Relaxed structures from a DFT study of the 180° domain wall on (10-10) in wurtzite Ga0.917In0.083N

They can include metastable forms and reference structures, such as a clean host or a free molecule. Learned potentials proposed many of the starting structures, and made any amorphous part.

The alloy with the wall at one place (Ga99In9N108), relaxed in r2SCAN+rVV10:
216
Lattice="10.4386 0 0 0 9.6181 0 0.05 1.5989 25.0814" pbc="T T T"
N 8.001 8.727 0.947
N 2.902 2.33 0.992
Ga 4.883 2.328 0.994
N 8.126 2.314 0.999
Ga 10.112 2.341 1
Ga 4.924 5.506 1.004
N 8.13 5.519 0.984
Ga 10.112 5.493 0.989
N 2.861 8.711 0.973
Ga 4.88 8.726 0.992
In 10.186 8.726 0.978
N 2.96 5.52 1.107
Ga 2.304 0.72 1.873
N 5.513 0.726 1.855
Ga 7.458 0.715 1.854
N 0.315 3.919 1.893
Ga 2.27 3.926 1.892
N 5.554 3.908 1.887
Ga 7.494 3.917 1.866
Ga 2.31 7.106 1.934
N 5.521 7.117 1.873
Ga 7.471 7.121 1.861
N 0.372 0.845 1.972
N 0.376 6.988 1.964
N 2.982 0.584 3.681
Ga 4.917 0.7 3.704
N 8.111 0.715 3.707
Ga 4.91 3.935 3.733
N 8.113 3.925 3.715
Ga 10.065 3.932 3.737
N 2.975 4.022 3.693
Ga 4.888 7.111 3.718
N 8.151 7.111 3.709
Ga 10.056 0.73 3.757
N 2.935 7.133 3.777
Ga 10.101 7.088 3.764
N 5.601 8.714 4.52
Ga 7.488 2.321 4.638
Ga 7.497 5.522 4.637
N 0.275 8.729 4.643
Ga 7.532 8.717 4.622
N 0.161 2.331 4.684
In 2.281 2.302 4.685
N 5.509 2.311 4.667
N 0.321 5.5 4.677
Ga 2.285 5.538 4.661
N 5.541 5.529 4.664
Ga 2.238 8.707 4.65
N 8.119 2.338 6.481
Ga 10.065 2.332 6.536
N 2.926 5.516 6.507
Ga 4.891 5.494 6.513
N 8.158 5.498 6.465
Ga 10.109 5.503 6.51
N 2.768 8.735 6.519
In 4.894 8.727 6.512
N 8.124 8.726 6.503
Ga 10.101 8.728 6.511
Ga 4.921 2.341 6.551
N 2.979 2.311 6.68
N 0.291 0.724 7.429
Ga 7.53 0.75 7.419
N 0.321 3.917 7.446
N 5.549 3.933 7.447
Ga 7.5 3.929 7.417
N 0.294 7.113 7.42
Ga 2.241 7.102 7.423
Ga 7.532 7.075 7.405
Ga 2.241 0.715 7.484
N 5.594 0.822 7.528
Ga 2.285 3.937 7.467
N 5.588 6.997 7.509
N 8.216 0.837 9.219
N 8.21 6.996 9.209
N 2.891 0.711 9.321
Ga 4.852 0.747 9.316
Ga 10.145 0.737 9.288
N 2.94 3.947 9.288
Ga 4.896 3.927 9.289
N 8.155 3.922 9.253
Ga 10.112 3.923 9.287
N 2.898 7.101 9.255
Ga 4.856 7.082 9.3
Ga 10.141 7.095 9.275
N 0.332 2.334 10.216
N 5.544 2.331 10.213
Ga 2.287 2.356 10.192
Ga 7.5 2.352 10.175
N 0.335 5.51 10.213
Ga 2.288 5.518 10.22
N 5.539 5.512 10.233
Ga 7.502 5.489 10.182
N 0.295 8.721 10.213
Ga 2.277 8.692 10.194
N 5.39 8.721 10.197
In 7.508 8.724 10.193
N 8.119 2.337 12.022
Ga 10.075 2.336 12.044
N 2.991 2.45 11.989
N 8.156 5.508 12.015
N 2.958 8.596 12.003
Ga 4.929 2.349 12.054
N 2.94 5.52 12.059
Ga 4.898 5.515 12.072
Ga 10.116 5.517 12.05
Ga 4.893 8.699 12.07
Ga 10.1 8.712 12.082
N 8.16 8.717 12.212
N 0.315 3.917 12.977
Ga 2.277 3.947 12.969
N 5.557 3.93 12.992
Ga 7.507 3.932 12.962
N 0.335 7.111 12.968
Ga 2.282 7.086 12.976
N 5.545 7.111 12.997
Ga 7.5 7.067 12.976
N 0.179 10.346 12.973
In 2.289 10.342 12.969
N 5.513 10.333 12.98
Ga 7.495 10.372 12.981
N 2.939 3.922 14.818
Ga 4.889 3.922 14.828
N 8.168 3.926 14.801
Ga 10.116 3.915 14.834
N 8.229 6.957 14.757
N 2.915 7.112 14.833
Ga 4.87 7.11 14.847
Ga 10.156 7.089 14.82
Ga 10.112 10.37 14.848
N 8.181 10.486 14.793
Ga 4.889 10.34 14.859
N 2.962 10.338 14.976
N 0.334 2.334 15.732
N 5.504 2.328 15.724
Ga 7.485 2.386 15.705
N 0.325 5.502 15.722
Ga 2.3 5.508 15.726
N 5.536 5.509 15.712
Ga 7.525 5.479 15.727
N 0.283 8.728 15.716
N 5.409 8.724 15.736
In 7.582 8.699 15.7
Ga 2.319 2.343 15.751
Ga 2.312 8.712 15.752
N 7.511 2.447 17.633
Ga 0.406 2.337 17.685
N 2.387 2.336 17.689
Ga 5.547 2.339 17.684
Ga 0.363 5.506 17.673
N 2.337 5.501 17.68
Ga 5.576 5.506 17.66
N 7.567 5.521 17.688
Ga 0.394 8.717 17.683
N 2.361 8.72 17.696
Ga 5.505 8.714 17.675
N 7.462 8.592 17.794
N 4.862 7.094 18.455
Ga 2.997 3.925 18.576
N 4.942 3.932 18.601
Ga 8.203 3.949 18.582
N 10.157 3.917 18.572
Ga 2.946 7.101 18.559
Ga 8.243 7.071 18.602
N 10.192 7.114 18.563
Ga 2.99 10.341 18.562
N 4.955 10.338 18.602
N 10.307 10.338 18.571
In 8.194 10.353 18.618
Ga 0.383 3.911 20.416
N 2.332 3.895 20.406
N 7.566 3.912 20.445
Ga 0.386 7.11 20.428
N 2.361 7.112 20.445
In 5.596 7.117 20.446
Ga 0.416 10.342 20.439
N 2.359 10.357 20.411
Ga 5.602 3.892 20.457
N 7.716 7.1 20.472
Ga 5.567 10.357 20.492
N 7.507 10.336 20.623
N 10.171 2.325 21.33
Ga 2.967 5.466 21.34
N 10.196 5.502 21.345
N 10.19 8.726 21.306
Ga 2.962 8.765 21.329
Ga 2.991 2.323 21.351
N 4.94 2.328 21.384
Ga 8.209 2.334 21.405
Ga 8.25 5.488 21.378
Ga 8.242 8.721 21.392
N 4.908 5.394 21.451
N 4.893 8.832 21.455
N 2.279 5.376 23.145
N 2.27 8.863 23.13
Ga 0.39 2.33 23.177
N 2.34 2.316 23.206
Ga 5.596 2.321 23.235
N 7.541 2.34 23.239
Ga 0.356 5.482 23.206
N 7.593 5.501 23.224
Ga 0.347 8.74 23.159
N 7.576 8.707 23.227
Ga 5.636 5.486 23.256
Ga 5.626 8.742 23.26
N 10.126 10.345 23.95
Ga 2.991 3.886 24.11
N 4.975 3.908 24.136
Ga 8.208 3.907 24.134
N 10.187 3.896 24.118
In 2.921 7.126 24.088
N 5.105 7.111 24.141
Ga 8.206 7.113 24.115
N 10.223 7.121 24.095
N 4.973 10.338 24.129
Ga 8.161 10.337 24.084
Ga 2.988 10.353 24.092
